Relaxed point defects in V12Co8ZnSi3 (R-3m)

Each is one defect in a periodic cell, named by the atoms that it adds and removes. Nearby atoms may have rearranged, and its site needn't be the most stable one. Unless it was free, the lattice is the bulk crystal's, which may come from another functional.

One V vacancy (Co32Si12V47Zn4, net moment 51.4 μB), relaxed in r2SCAN:
95
Lattice="-7.4719 -4.3139 6.0795 0 8.6278 6.0795 -7.4719 4.3139 -6.0795" pbc="T T T"
V -8.913 3.468 -2.622
V -6.019 3.464 -2.62
V -7.462 6.008 -2.63
Co -12.541 1.387 -1.256
Co -9.869 1.384 -1.257
Co -5.075 1.378 -1.257
Co -2.394 1.372 -1.261
Co -11.208 3.697 -1.256
Co -3.73 3.697 -1.26
Co -6.152 7.866 -1.269
Co -8.834 7.788 -1.231
Co -7.426 10.227 -1.231
V -7.472 1.675 -1.088
V -9.755 5.617 -1.099
V -5.201 5.623 -1.121
Co -7.473 4.312 -0.832
Si -11.207 0.001 0.006
Si -3.733 -0.003 0.008
Si -9.34 3.234 0.006
Si -5.6 3.237 -0.001
Si -7.46 6.464 0.005
Co -11.209 2.158 0.839
Co -3.738 2.157 0.829
Co -7.478 8.632 0.818
V -13.487 0.843 1.115
V -8.932 0.843 1.112
V -1.467 0.848 1.102
V -6.001 0.852 1.116
V -11.21 4.788 1.115
V -3.724 4.806 1.063
V -9.742 7.324 1.11
V -5.181 7.305 1.079
V -7.478 11.246 1.11
Co -7.468 2.768 1.258
Co -8.813 5.09 1.259
Co -6.119 5.091 1.263
V -11.204 0.479 2.627
V -3.709 0.475 2.625
V -12.697 3.017 2.623
V -9.753 2.993 2.627
V -5.158 3.031 2.626
V -2.327 3.015 2.627
V -7.467 6.954 2.62
V -8.932 9.471 2.601
V -6.02 9.461 2.62
Zn -7.464 4.318 3.039
Zn -3.735 10.776 3.039
Zn -0.099 4.371 3.079
V -12.67 5.616 3.449
V -8.915 -0.862 3.454
V -6.02 -0.838 3.456
V -7.447 1.681 3.454
V -9.745 5.637 3.46
V -5.187 5.664 3.474
V -11.195 8.142 3.458
V -3.762 8.131 3.474
Co -8.803 3.539 4.819
Co -6.121 3.544 4.819
Co -7.467 5.863 4.823
V -9.721 1.299 4.94
V -3.729 3.874 4.928
V -1.484 7.763 4.928
V -7.472 -2.65 5.012
V -5.178 1.325 5.012
V -11.206 3.85 4.958
V -13.477 7.796 4.981
V -8.923 7.791 4.992
V -6.033 7.797 5.017
Co -7.469 -0.001 5.244
Co -11.206 6.473 5.247
Co -3.744 6.476 5.239
Si -1.867 5.392 6.001
Si -9.335 -1.084 6.079
Si -5.606 -1.077 6.082
Si -7.465 2.155 6.079
Si -13.064 5.386 6.084
Si -9.339 5.388 6.079
Si -5.6 5.392 6.088
Co -7.472 4.316 6.908
V -9.76 2.979 7.143
V -5.204 3.003 7.182
V -7.474 6.927 7.196
Co -8.831 0.784 7.325
Co -11.205 4.911 7.342
Co -3.716 4.92 7.328
Co -12.551 7.244 7.338
Co -9.867 7.24 7.338
Co -5.076 7.245 7.339
Co -2.383 7.229 7.328
Co -7.47 -1.518 7.36
Co -6.157 0.757 7.36
V -7.511 2.665 8.706
V -8.94 5.108 8.706
V -6.002 5.131 8.705
Zn -3.733 6.469 9.114

One Co vacancy (Co31Si12V48Zn4, net moment 52.3 μB), relaxed in r2SCAN:
95
Lattice="-7.4719 -4.3139 6.0795 0 8.6278 6.0795 -7.4719 4.3139 -6.0795" pbc="T T T"
Zn -3.736 2.172 -3.021
V -8.894 3.467 -2.639
V -5.978 3.514 -2.617
V -7.452 6.024 -2.63
Co -12.541 1.372 -1.264
Co -9.847 1.371 -1.267
Co -5.088 1.391 -1.252
Co -11.195 3.703 -1.264
Co -8.764 7.887 -1.339
Co -6.194 7.89 -1.337
Co -7.476 10.117 -1.339
Co -2.382 1.446 -1.221
Co -3.687 3.722 -1.224
V -7.454 1.692 -1.113
V -9.724 5.617 -1.12
V -5.199 5.641 -1.103
Co -7.457 4.313 -0.835
Si -3.733 0.012 -0.004
Si -13.06 3.226 -0.008
Si -9.328 3.223 -0.011
Si -5.578 3.258 0.01
Si -7.475 6.478 -0.019
Si -1.82 3.339 0.141
Co -11.192 2.148 0.83
Co -3.72 2.163 0.831
Co -7.475 8.63 0.825
V -9.762 7.305 1.026
V -7.472 11.273 1.026
V -13.456 0.804 1.103
V -8.888 0.817 1.069
V -1.448 0.837 1.085
V -5.992 0.856 1.13
V -11.16 4.78 1.103
V -5.201 7.317 1.052
V -3.706 4.803 1.207
Co -7.462 2.769 1.26
Co -8.797 5.075 1.252
Co -6.134 5.094 1.269
V -11.149 0.481 2.626
V -3.707 0.451 2.611
V -9.726 2.944 2.626
V -12.701 3.019 2.6
V -5.226 2.994 2.63
V -7.501 6.947 2.608
V -8.914 9.461 2.602
V -6.031 9.493 2.608
V -2.442 2.919 2.743
Zn -11.189 10.774 3.046
Zn -7.485 4.307 3.058
V -12.679 5.598 3.449
V -2.395 5.696 3.391
V -11.185 8.126 3.44
V -8.928 -0.823 3.495
V -6.006 -0.846 3.455
V -7.487 1.673 3.495
V -9.768 5.577 3.462
V -5.23 5.629 3.474
V -3.754 8.186 3.474
Co -7.485 5.868 4.828
Co -8.802 3.489 4.856
Co -6.179 3.497 4.859
V -7.478 -2.608 4.957
V -5.217 1.31 4.957
V -11.221 3.838 4.976
V -3.755 3.852 4.967
V -13.463 7.77 4.959
V -8.929 7.766 4.967
V -6.033 7.797 5.013
V -1.477 7.797 4.967
V -9.823 1.357 5.076
Co -7.444 -0.016 5.249
Co -11.2 6.459 5.244
Co -3.755 6.482 5.25
Si -1.871 5.394 6.033
Si -13.084 5.392 6.061
Si -9.346 5.358 6.09
Si -5.613 5.384 6.076
Si -11.191 8.624 6.068
Si -7.537 2.063 6.221
Co -7.469 4.297 6.911
V -5.184 2.992 7.164
V -7.474 6.918 7.209
Co -7.41 -1.64 7.318
Co -6.021 0.767 7.318
V -9.748 2.965 7.286
Co -11.214 4.923 7.349
Co -3.729 4.932 7.329
Co -12.529 7.238 7.331
Co -9.865 7.235 7.34
Co -5.063 7.237 7.343
Co -2.4 7.234 7.329
V -5.98 5.142 8.69
V -8.942 5.186 8.709
V -7.485 2.813 8.823
Zn -7.65 0.103 8.87

One Zn vacancy (Co32Si12V48Zn3, net moment 56.1 μB), relaxed in r2SCAN:
95
Lattice="-7.4719 -4.3139 6.0795 0 8.6278 6.0795 -7.4719 4.3139 -6.0795" pbc="T T T"
Zn -3.736 2.157 -3.04
V -8.913 3.482 -2.564
V -6.031 3.482 -2.564
V -7.472 5.978 -2.564
Co -12.551 1.381 -1.259
Co -2.393 1.381 -1.259
Co -7.472 10.179 -1.259
Co -9.864 1.415 -1.233
Co -5.079 1.415 -1.233
Co -11.179 3.692 -1.233
Co -3.765 3.692 -1.233
Co -8.787 7.835 -1.233
Co -6.157 7.835 -1.233
V -7.472 1.677 -0.959
V -9.756 5.632 -0.959
V -5.188 5.632 -0.959
Co -7.472 4.314 -0.774
Si -11.191 0 0
Si -3.753 0 0
Si -1.877 3.25 0
Si -5.595 9.691 0
Si -9.313 3.251 0.099
Si -5.631 3.251 0.099
Si -7.472 6.44 0.099
Co -11.223 2.148 0.84
Co -3.721 2.148 0.84
Co -7.472 8.645 0.84
V -13.485 0.842 1.106
V -1.458 0.842 1.106
V -7.472 11.258 1.106
V -8.928 0.836 1.159
V -6.016 0.836 1.159
V -11.212 4.792 1.159
V -3.732 4.792 1.159
V -9.756 7.314 1.159
V -5.188 7.314 1.159
Co -7.472 2.889 1.55
Co -8.706 5.027 1.55
Co -6.238 5.027 1.55
V -11.24 0.439 2.63
V -3.703 0.439 2.63
V -12.712 2.988 2.63
V -2.232 2.988 2.63
V -8.943 9.515 2.63
V -6.001 9.515 2.63
V -9.869 2.93 2.667
V -5.075 2.93 2.667
V -7.472 7.082 2.667
Zn -3.736 -2.157 3.04
Zn 0 4.314 3.04
V -8.943 -0.887 3.449
V -6.001 -0.887 3.449
V -7.472 1.546 3.412
V -12.712 5.64 3.449
V -2.232 5.64 3.449
V -9.869 5.698 3.412
V -5.075 5.698 3.412
V -11.24 8.188 3.449
V -3.703 8.188 3.449
Co -8.706 3.601 4.53
Co -6.238 3.601 4.53
Co -7.472 5.739 4.53
V -9.756 1.314 4.92
V -5.188 1.314 4.92
V -11.212 3.836 4.92
V -3.732 3.836 4.92
V -8.928 7.792 4.92
V -6.016 7.792 4.92
V -7.472 -2.63 4.973
V -13.485 7.786 4.973
V -1.458 7.786 4.973
Co -7.472 -0.017 5.239
Co -11.223 6.48 5.239
Co -3.721 6.48 5.239
Si -7.472 2.188 5.98
Si -9.313 5.377 5.98
Si -5.631 5.377 5.98
Si -5.595 -1.064 6.08
Si -1.877 5.378 6.08
Co -7.472 4.314 6.853
V -9.756 2.995 7.038
V -5.188 2.995 7.038
V -7.472 6.951 7.038
Co -7.472 -1.551 7.338
Co -8.787 0.792 7.313
Co -6.157 0.792 7.313
Co -11.179 4.936 7.313
Co -3.765 4.936 7.313
Co -12.551 7.247 7.338
Co -9.864 7.213 7.313
Co -5.079 7.213 7.313
Co -2.393 7.247 7.338
V -7.472 2.65 8.643
V -8.913 5.146 8.643
V -6.031 5.146 8.643

One Si vacancy (Co32Si11V48Zn4, net moment 54.7 μB), relaxed in r2SCAN:
95
Lattice="-7.4719 -4.3139 6.0795 0 8.6278 6.0795 -7.4719 4.3139 -6.0795" pbc="T T T"
V -8.909 3.37 -2.599
V -6.035 3.53 -2.649
V -7.501 6.005 -2.583
Co -5.035 1.407 -1.299
Co -2.437 1.407 -1.299
Co -3.736 3.698 -1.265
Co -8.818 7.855 -1.26
Co -7.485 10.169 -1.265
Co -11.208 3.708 -1.243
Co -6.128 7.892 -1.244
Co -12.45 1.119 -1.093
Co -9.966 1.119 -1.093
V -7.468 1.646 -1.104
V -9.755 5.595 -1.091
V -5.21 5.648 -1.068
Co -7.495 4.297 -0.816
Si -3.736 0 0
Si -13.051 3.144 -0.003
Si -9.365 3.144 -0.003
Si -5.608 3.23 -0.021
Si -7.472 6.471 0
Si -9.336 9.712 0.021
Co -3.736 2.157 0.85
Co -7.449 8.644 0.816
Co -11.208 1.919 0.862
V -5.971 0.838 1.088
V -1.501 0.838 1.088
V -11.208 4.685 1.144
V -3.736 4.796 1.083
V -9.733 7.294 1.068
V -5.189 7.347 1.091
V -7.476 11.295 1.104
V -13.616 0.829 1.184
V -8.8 0.829 1.184
Co -8.815 5.05 1.244
Co -7.459 2.772 1.265
Co -6.126 5.087 1.26
V -3.736 0.437 2.644
V -12.665 2.973 2.639
V -9.751 2.973 2.639
V -5.195 2.989 2.619
V -2.277 2.989 2.619
V -7.443 6.937 2.583
V -8.909 9.411 2.649
V -6.035 9.572 2.599
V -11.208 0.592 2.742
Zn -11.208 -2.068 2.937
Zn -14.941 4.314 3.04
Zn -7.475 4.314 3.04
Zn -11.208 10.696 3.143
V -11.208 8.036 3.337
V -8.909 -0.783 3.43
V -12.665 5.655 3.441
V -9.751 5.655 3.441
V -3.736 8.191 3.435
V -6.035 -0.944 3.48
V -7.443 1.691 3.496
V -5.195 5.639 3.461
V -2.277 5.639 3.461
Co -6.126 3.541 4.82
Co -8.815 3.578 4.836
Co -7.459 5.855 4.815
V -11.208 3.943 4.936
V -13.616 7.799 4.895
V -8.8 7.799 4.895
V -7.476 -2.667 4.976
V -9.733 1.334 5.012
V -5.189 1.281 4.989
V -3.736 3.832 4.997
V -5.971 7.789 4.991
V -1.501 7.789 4.991
Co -3.736 6.471 5.23
Co -11.208 6.709 5.218
Co -7.449 -0.017 5.264
Si -9.336 -1.084 6.059
Si -7.472 2.157 6.08
Si -5.608 5.398 6.1
Si -13.051 5.484 6.082
Si -9.365 5.484 6.082
Co -7.495 4.331 6.895
V -5.21 2.98 7.147
V -9.755 3.033 7.17
V -7.468 6.981 7.183
Co -12.45 7.508 7.172
Co -9.966 7.508 7.172
Co -7.485 -1.541 7.344
Co -6.128 0.736 7.324
Co -8.818 0.773 7.34
Co -11.208 4.92 7.323
Co -3.736 4.929 7.344
Co -5.035 7.221 7.378
Co -2.437 7.221 7.378
V -7.501 2.623 8.663
V -6.035 5.097 8.729
V -8.909 5.258 8.679
